Relaxed crystal structures

Ge13Sb13Te32 (P1), relaxed in r2SCAN+rVV10:
{"group": "P1", "cell": {"a": 12.142, "b": 12.187, "c": 12.191, "alpha": 88.26, "beta": 89.83, "gamma": 89.71}, "sites": [["Ge", "1a", 0, 0, 0], ["Ge", "1a", -0.0006, 0.0104, 0.4867], ["Ge", "1a", 0.2405, 0.7397, 0.9932], ["Ge", "1a", 0.2627, 0.0073, 0.7356], ["Ge", "1a", 0.258, 0.4947, 0.7326], ["Ge", "1a", 0.2688, 0.5014, 0.2385], ["Ge", "1a", 0.4902, 0.5019, 0.4904], ["Ge", "1a", 0.4968, 0.722, 0.2219], ["Ge", "1a", 0.4978, 0.5011, 0.0015], ["Ge", "1a", 0.7593, 0.9951, 0.7311], ["Ge", "1a", 0.7632, 0.2457, 0.4839], ["Ge", "1a", 0.7735, 0.4943, 0.2368], ["Ge", "1a", 0.9938, 0.5024, 0.4897], ["Sb", "1a", 0.0084, 0.2434, 0.7067], ["Sb", "1a", 0.2511, 0.0118, 0.241], ["Sb", "1a", 0.2421, 0.7248, 0.4871], ["Sb", "1a", 0.2457, 0.2464, 0.9934], ["Sb", "1a", 0.4933, 0.0161, 0.4907], ["Sb", "1a", 0.4969, 0.0018, 0.9916], ["Sb", "1a", 0.5028, 0.2521, 0.7068], ["Sb", "1a", 0.7333, 0.7366, 0.994], ["Sb", "1a", 0.7423, 0.7376, 0.4954], ["Sb", "1a", 0.748, 0.2492, 0.9961], ["Sb", "1a", 0.7636, 0.0058, 0.2359], ["Sb", "1a", 0.9925, 0.4975, -0.0001], ["Sb", "1a", 0.9961, 0.7365, 0.72], ["Te", "1a", 0.0001, 0.9675, 0.2214], ["Te", "1a", -0.003, 0.9872, 0.7166], ["Te", "1a", 0.0019, 0.4853, 0.7152], ["Te", "1a", 0.0043, 0.7377, 0.9692], ["Te", "1a", 0.2436, 0.9794, 0.9701], ["Te", "1a", 0.2408, 0.9876, 0.4786], ["Te", "1a", 0.2536, 0.2311, 0.7156], ["Te", "1a", 0.2435, 0.2431, 0.2272], ["Te", "1a", 0.2566, 0.4822, 0.4693], ["Te", "1a", 0.2562, 0.7241, 0.7215], ["Te", "1a", 0.2519, 0.7281, 0.2151], ["Te", "1a", 0.2579, 0.49, 0.9692], ["Te", "1a", 0.4985, 0.4885, 0.7144], ["Te", "1a", 0.4979, 0.4844, 0.222], ["Te", "1a", 0.4951, 0.7289, 0.967], ["Te", "1a", 0.4983, 0.729, 0.4641], ["Te", "1a", 0.4978, 0.9763, 0.225], ["Te", "1a", 0.4956, 0.9768, 0.7224], ["Te", "1a", 0.5012, 0.2405, 0.9708], ["Te", "1a", 0.5034, 0.2462, 0.4654], ["Te", "1a", 0.7367, 0.2388, 0.2284], ["Te", "1a", 0.7464, 0.488, 0.9642], ["Te", "1a", 0.7467, 0.7252, 0.2244], ["Te", "1a", 0.7546, 0.2298, 0.7135], ["Te", "1a", 0.7497, 0.7324, 0.7241], ["Te", "1a", 0.7596, 0.4821, 0.4671], ["Te", "1a", 0.7545, 0.988, 0.968], ["Te", "1a", 0.7529, 0.9919, 0.4762], ["Te", "1a", 0.9972, 0.234, 0.4653], ["Te", "1a", 0.9999, 0.4769, 0.227], ["Te", "1a", 0.9966, 0.7299, 0.4651], ["Te", "1a", 0.9999, 0.2291, 0.9689]]}

Ge13Sb13OTe32 (P1), no spin, relaxed in r2SCAN+rVV10:
{"group": "P1", "cell": {"a": 12.18, "b": 12.179, "c": 12.237, "alpha": 88.66, "beta": 91.78, "gamma": 91.2}, "sites": [["Ge", "1a", 0.035, 0.028, 0.028], ["Ge", "1a", 1.0043, 0.0098, 0.479], ["Ge", "1a", 0.2548, 0.7331, 0.9883], ["Ge", "1a", 0.2556, 0.0026, 0.723], ["Ge", "1a", 0.265, 0.491, 0.7339], ["Ge", "1a", 0.2467, 0.5007, 0.235], ["Ge", "1a", 0.4899, 0.4966, 0.4867], ["Ge", "1a", 0.512, 0.723, 0.2154], ["Ge", "1a", 0.5063, 0.4964, -0.0035], ["Ge", "1a", 0.7493, 0.9928, 0.727], ["Ge", "1a", 0.7564, 0.2453, 0.4785], ["Ge", "1a", 0.7473, 0.4946, 0.2269], ["Ge", "1a", 0.9944, 0.4976, 0.4798], ["Sb", "1a", 0.0122, 0.2454, 0.6886], ["Sb", "1a", 0.2294, 0.0308, 0.2302], ["Sb", "1a", 0.2489, 0.7235, 0.4861], ["Sb", "1a", 0.2344, 0.2337, 0.0199], ["Sb", "1a", 0.4947, 0.0074, 0.4835], ["Sb", "1a", 0.5081, -0.0056, 0.9789], ["Sb", "1a", 0.5034, 0.2487, 0.7089], ["Sb", "1a", 0.7479, 0.7421, 0.9921], ["Sb", "1a", 0.7474, 0.738, 0.4932], ["Sb", "1a", 0.7502, 0.2477, 0.9901], ["Sb", "1a", 0.7527, 0.0005, 0.2285], ["Sb", "1a", 1.0044, 0.5, 0.9937], ["Sb", "1a", 1.0158, 0.7422, 0.7185], ["Te", "1a", 1.0083, 0.9387, 0.2386], ["Te", "1a", 1.0223, 0.9858, 0.7157], ["Te", "1a", 0.0137, 0.4821, 0.7056], ["Te", "1a", 0.0257, 0.7421, 0.9673], ["Te", "1a", 0.2709, 0.9662, 0.9556], ["Te", "1a", 0.2567, 0.984, 0.4784], ["Te", "1a", 0.2642, 0.2285, 0.7153], ["Te", "1a", 0.307, 0.2568, 0.2415], ["Te", "1a", 0.2602, 0.4806, 0.465], ["Te", "1a", 0.2747, 0.722, 0.7203], ["Te", "1a", 0.2755, 0.7303, 0.2116], ["Te", "1a", 0.2742, 0.4859, 0.9685], ["Te", "1a", 0.5066, 0.486, 0.7106], ["Te", "1a", 0.5204, 0.4845, 0.2172], ["Te", "1a", 0.513, 0.7268, 0.9642], ["Te", "1a", 0.5103, 0.7266, 0.4587], ["Te", "1a", 0.5139, 0.9756, 0.2174], ["Te", "1a", 0.5195, 0.9711, 0.7171], ["Te", "1a", 0.511, 0.2386, 0.9672], ["Te", "1a", 0.5191, 0.2425, 0.4643], ["Te", "1a", 0.7823, 0.236, 0.2205], ["Te", "1a", 0.7618, 0.4891, 0.9624], ["Te", "1a", 0.7691, 0.7252, 0.2222], ["Te", "1a", 0.7667, 0.2292, 0.706], ["Te", "1a", 0.7689, 0.732, 0.7221], ["Te", "1a", 0.7636, 0.4798, 0.4598], ["Te", "1a", 0.7704, 0.988, 0.9645], ["Te", "1a", 0.7672, 0.9878, 0.4737], ["Te", "1a", 1.0095, 0.2317, 0.4529], ["Te", "1a", 1.0225, 0.4794, 0.2224], ["Te", "1a", 1.0092, 0.7245, 0.4652], ["Te", "1a", 1.0015, 0.248, 0.9452], ["O", "1a", 0.1356, 0.1186, 0.1108]]}

Ge6Sb7Te16 (P1), no spin, relaxed in r2SCAN+rVV10:
{"group": "P1", "cell": {"a": 12.217, "b": 12.232, "c": 12.166, "alpha": 88.44, "beta": 88.6, "gamma": 88.45}, "sites": [["Ge", "1a", 0, 0, 0], ["Ge", "1a", -0.003, 0.008, 0.4868], ["Ge", "1a", 0.2544, 0.7389, 0.9957], ["Ge", "1a", 0.2548, 0.0086, 0.7354], ["Ge", "1a", 0.2404, 0.495, 0.7314], ["Ge", "1a", 0.2552, 0.5022, 0.2376], ["Sb", "1a", 0.5077, 0.498, 0.4895], ["Ge", "1a", 0.482, 0.7215, 0.2171], ["Ge", "1a", 0.5003, 0.5031, -0.002], ["Ge", "1a", 0.7549, 0.9981, 0.73], ["Ge", "1a", 0.7584, 0.243, 0.4852], ["Ge", "1a", 0.7604, 0.4929, 0.2332], ["Ge", "1a", 1.0082, 0.5025, 0.4915], ["Sb", "1a", -0.0044, 0.239, 0.7132], ["Sb", "1a", 0.2474, 0.0116, 0.2408], ["Sb", "1a", 0.2481, 0.7299, 0.4893], ["Sb", "1a", 0.2397, 0.2428, 0.9906], ["Sb", "1a", 0.4942, 0.0112, 0.4912], ["Sb", "1a", 0.4977, 0.003, 0.991], ["Sb", "1a", 0.4906, 0.2428, 0.7125], ["Sb", "1a", 0.7451, 0.7367, 0.9948], ["Sb", "1a", 0.754, 0.7399, 0.4971], ["Sb", "1a", 0.7421, 0.2484, 0.995], ["Sb", "1a", 0.7602, 0.007, 0.2353], ["Sb", "1a", 0.9932, 0.4952, 0.0007], ["Sb", "1a", 0.9833, 0.7342, 0.7231], ["Te", "1a", -0.0089, 0.9668, 0.2224], ["Te", "1a", -0.0137, 0.9878, 0.7189], ["Te", "1a", -0.0098, 0.4864, 0.7174], ["Te", "1a", -0.0111, 0.7355, 0.9721], ["Te", "1a", 0.2358, 0.9783, 0.9731], ["Te", "1a", 0.2349, 0.9864, 0.4822], ["Te", "1a", 0.2426, 0.2314, 0.7161], ["Te", "1a", 0.2307, 0.2407, 0.2269], ["Te", "1a", 0.2397, 0.4823, 0.4709], ["Te", "1a", 0.2395, 0.7243, 0.7252], ["Te", "1a", 0.2358, 0.7278, 0.218], ["Te", "1a", 0.2405, 0.4881, 0.9706], ["Te", "1a", 0.4855, 0.4831, 0.7237], ["Te", "1a", 0.4829, 0.4829, 0.2206], ["Te", "1a", 0.483, 0.7282, 0.9696], ["Te", "1a", 0.4903, 0.7324, 0.4658], ["Te", "1a", 0.4875, 0.9732, 0.2259], ["Te", "1a", 0.484, 0.9767, 0.725], ["Te", "1a", 0.4928, 0.2391, 0.9748], ["Te", "1a", 0.4851, 0.2385, 0.4686], ["Te", "1a", 0.7207, 0.2376, 0.2289], ["Te", "1a", 0.7329, 0.4898, 0.9674], ["Te", "1a", 0.7269, 0.7234, 0.2257], ["Te", "1a", 0.7442, 0.2315, 0.7155], ["Te", "1a", 0.7369, 0.7368, 0.7256], ["Te", "1a", 0.751, 0.482, 0.4688], ["Te", "1a", 0.7469, 0.99, 0.9709], ["Te", "1a", 0.7489, 0.9945, 0.4798], ["Te", "1a", 0.9862, 0.2322, 0.4677], ["Te", "1a", 0.9847, 0.4774, 0.2292], ["Te", "1a", 0.9907, 0.7305, 0.4656], ["Te", "1a", 0.9921, 0.2284, 0.9735]]}

Ge12Sb14OTe32 (P1), no spin, relaxed in r2SCAN+rVV10:
{"group": "P1", "cell": {"a": 12.23, "b": 12.236, "c": 12.262, "alpha": 88.6, "beta": 91.75, "gamma": 91.37}, "sites": [["Ge", "1a", 0.035, 0.028, 0.028], ["Ge", "1a", 0.0053, 0.0124, 0.4807], ["Ge", "1a", 0.2559, 0.7341, 0.9886], ["Ge", "1a", 0.2565, 0.0021, 0.7255], ["Ge", "1a", 0.261, 0.4923, 0.7347], ["Ge", "1a", 0.2453, 0.5008, 0.2331], ["Sb", "1a", 0.4909, 0.4971, 0.4878], ["Ge", "1a", 0.512, 0.7244, 0.2118], ["Ge", "1a", 0.5039, 0.4988, 0.9947], ["Ge", "1a", 0.7517, 0.9922, 0.7291], ["Ge", "1a", 0.7628, 0.2482, 0.4786], ["Ge", "1a", 0.749, 0.4971, 0.225], ["Ge", "1a", 0.9971, 0.502, 0.4808], ["Sb", "1a", 0.0103, 0.2472, 0.6935], ["Sb", "1a", 0.2296, 0.0307, 0.2299], ["Sb", "1a", 0.2495, 0.7295, 0.4875], ["Sb", "1a", 0.2352, 0.2343, 0.0208], ["Sb", "1a", 0.4952, 0.0069, 0.4868], ["Sb", "1a", 0.5084, 0.9952, 0.9818], ["Sb", "1a", 0.5022, 0.244, 0.7151], ["Sb", "1a", 0.7489, 0.7454, 0.9934], ["Sb", "1a", 0.7525, 0.7439, 0.4941], ["Sb", "1a", 0.7514, 0.2509, 0.991], ["Sb", "1a", 0.7536, 0.0028, 0.2287], ["Sb", "1a", 0.0043, 0.5006, 0.995], ["Sb", "1a", 0.0169, 0.7453, 0.7223], ["Te", "1a", 0.008, 0.9446, 0.2405], ["Te", "1a", 0.0247, 0.9867, 0.7187], ["Te", "1a", 0.0162, 0.4835, 0.7074], ["Te", "1a", 0.027, 0.7421, 0.9684], ["Te", "1a", 0.2733, 0.966, 0.9563], ["Te", "1a", 0.2582, 0.9831, 0.4799], ["Te", "1a", 0.2663, 0.2273, 0.7136], ["Te", "1a", 0.3049, 0.2558, 0.2427], ["Te", "1a", 0.2538, 0.4802, 0.4661], ["Te", "1a", 0.2746, 0.723, 0.7213], ["Te", "1a", 0.2766, 0.7295, 0.2117], ["Te", "1a", 0.2733, 0.4865, 0.9692], ["Te", "1a", 0.5108, 0.4836, 0.7199], ["Te", "1a", 0.5219, 0.4854, 0.2151], ["Te", "1a", 0.514, 0.7286, 0.9657], ["Te", "1a", 0.5128, 0.7344, 0.4607], ["Te", "1a", 0.5158, 0.9754, 0.2185], ["Te", "1a", 0.5219, 0.9735, 0.7195], ["Te", "1a", 0.5121, 0.2383, 0.9696], ["Te", "1a", 0.522, 0.2388, 0.4674], ["Te", "1a", 0.7804, 0.2369, 0.2212], ["Te", "1a", 0.763, 0.4893, 0.9634], ["Te", "1a", 0.7721, 0.7262, 0.2221], ["Te", "1a", 0.7697, 0.2291, 0.7061], ["Te", "1a", 0.7707, 0.7344, 0.7225], ["Te", "1a", 0.7681, 0.4812, 0.4601], ["Te", "1a", 0.7717, 0.9876, 0.9658], ["Te", "1a", 0.7695, 0.9893, 0.4747], ["Te", "1a", 0.0096, 0.2331, 0.4566], ["Te", "1a", 0.0221, 0.4768, 0.2231], ["Te", "1a", 0.0112, 0.7268, 0.4656], ["Te", "1a", 0.0021, 0.2486, 0.9486], ["O", "1a", 0.1387, 0.1169, 0.1084]]}
